Relaxed structures: In2Se5

In In2Se5, a fraction x of the In atoms was replaced by Al. Every composition used one cell of 14 atoms with 4 of these sites, and the atoms and the lattice relaxed.

In2Se5 (Cc), relaxed in HSE06+D3 (VASP):
{"group": "Cc", "cell": {"a": 4.11, "b": 15.731, "c": 12.492, "beta": 95.21}, "sites": [["In", "4a", 0.0182, 0.0052, 0.5034], ["In", "4a", 0.4659, 0.1243, 0.3224], ["Se", "4a", 0.0225, 0.2211, 0.7692], ["Se", "4a", 0.0305, 0.3951, 0.0379], ["Se", "4a", 0.1003, 0.1498, 0.0581], ["Se", "4a", 0.4099, 0.1859, 0.913], ["Se", "4a", 0.4596, 0.4769, 0.7874]]}

AlIn3Se10 (P1), relaxed in rev-vdW-DF2 (VASP):
14
Lattice="4.0013 -0.0196 -0.034 1.9632 7.6733 -0.0404 -0.5909 -0.0344 12.3171" pbc="T T T"
Se 4.039 6.294 0.451
Se 4.242 2.236 0.695
Se 1.951 4.266 3.197
Se 3.657 0.122 3.487
In 1.648 1.818 3.923
Se 3.517 4.721 5.015
In 5.642 7.605 6.171
Se 1.706 1.61 6.66
Se 1.979 5.165 6.907
Se 3.669 3.364 9.377
Se 5.388 7.508 9.699
In 3.367 5.805 10.079
Se 1.213 2.825 11.226
Al -0.513 -0.034 12.263

AlIn3Se10 (P1), relaxed in r2SCAN+D3(BJ) (VASP):
14
Lattice="4.0148 -0.0243 -0.0886 1.9613 7.6986 -0.0802 -0.7608 -0.0547 12.3272" pbc="T T T"
Se 4.088 6.284 0.334
Se 4.301 2.117 0.631
Se 1.887 4.285 3.21
Se 3.582 0.189 3.454
In 1.578 1.85 3.883
Se 3.38 4.783 4.99
In 3.642 0.005 6.146
Se 1.667 1.636 6.602
Se 1.962 5.306 6.874
Se 3.527 3.325 9.374
Se 5.236 7.422 9.61
In 3.215 5.76 9.997
Se 0.977 2.772 11.245
Al 1.319 7.565 12.156

AlInSe5 (Cc), relaxed in rev-vdW-DF2 (VASP):
{"group": "Cc", "cell": {"a": 3.949, "b": 15.234, "c": 12.237, "beta": 91.33}, "sites": [["Al", "4a", 0.0058, 0.3884, 0.1641], ["In", "4a", 0.4998, 0.4916, 0.4859], ["Se", "4a", 0.0083, 0.0199, 0.7104], ["Se", "4a", 0.062, 0.2956, 0.5981], ["Se", "4a", 0.4431, 0.3277, 0.4446], ["Se", "4a", 0.4781, 0.254, 0.7439], ["Se", "4a", 0.4961, 0.1052, 0.4615]]}

AlInSe5 (Cc), relaxed in r2SCAN+D3(BJ) (VASP):
{"group": "Cc", "cell": {"a": 3.955, "b": 15.267, "c": 12.309, "beta": 92.06}, "sites": [["Al", "4a", 0.0052, 0.3862, 0.1632], ["In", "4a", 0.4945, 0.4945, 0.4917], ["Se", "4a", 0.01, 0.025, 0.7103], ["Se", "4a", 0.0822, 0.2989, 0.5957], ["Se", "4a", 0.4324, 0.3341, 0.4451], ["Se", "4a", 0.4798, 0.2554, 0.7386], ["Se", "4a", 0.4891, 0.1044, 0.4638]]}

Al3InSe10 (P1), relaxed in rev-vdW-DF2 (VASP):
14
Lattice="3.8804 0.0143 0.0222 1.9675 7.465 0.0538 -0.4022 0.0656 12.4216" pbc="T T T"
In 3.829 0.174 0.039
Se 3.873 5.905 0.511
Se 4.052 2.596 0.783
Se 1.916 3.884 3.316
Se 3.773 0.29 3.691
Al 1.824 1.712 4.254
Se 3.536 4.535 5.122
Al 1.849 7.4 6.18
Se 1.81 1.37 6.702
Se 1.904 5.155 6.934
Se 3.633 3.636 9.491
Se 1.571 7.205 9.817
Al 3.508 5.813 10.45
Se 1.383 3.093 11.287

Al3InSe10 (P1), relaxed in r2SCAN+D3(BJ) (VASP):
14
Lattice="3.8921 0.018 -0.0121 1.9801 7.497 0.0352 -0.5132 0.0634 12.4538" pbc="T T T"
In 3.857 0.108 0
Se 3.913 5.913 0.457
Se 4.125 2.503 0.725
Se 1.892 3.907 3.35
Se 3.751 0.363 3.669
Al 1.802 1.745 4.245
Se 3.404 4.602 5.117
Al 1.85 7.494 6.142
Se 1.807 1.39 6.663
Se 1.908 5.281 6.91
Se 3.55 3.658 9.521
Se 5.36 7.193 9.84
Al 3.419 5.819 10.45
Se 1.188 3.047 11.308

Al2Se5 (Cc), relaxed in rev-vdW-DF2 (VASP):
{"group": "Cc", "cell": {"a": 3.82, "b": 14.596, "c": 12.517, "beta": 91.35}, "sites": [["Al", "4a", 0.0091, 0.007, 0.9895], ["Al", "4a", 0.497, 0.1146, 0.3411], ["Se", "4a", 0.0048, 0.2375, 0.7643], ["Se", "4a", 0.0123, 0.4089, 0.0372], ["Se", "4a", 0.0282, 0.1584, 0.0561], ["Se", "4a", 0.4621, 0.1974, 0.9093], ["Se", "4a", 0.4934, 0.4838, 0.7939]]}

Al2Se5 (Cc), relaxed in r2SCAN+D3(BJ) (VASP):
{"group": "Cc", "cell": {"a": 3.834, "b": 14.659, "c": 12.533, "beta": 92.68}, "sites": [["Al", "4a", 0.0193, 0.0026, 0.9887], ["Al", "4a", 0.4957, 0.1152, 0.3408], ["Se", "4a", 0.0038, 0.2383, 0.7672], ["Se", "4a", 0.0252, 0.4075, 0.0349], ["Se", "4a", 0.0483, 0.1518, 0.0546], ["Se", "4a", 0.4266, 0.1947, 0.9101], ["Se", "4a", 0.4882, 0.4804, 0.7952]]}
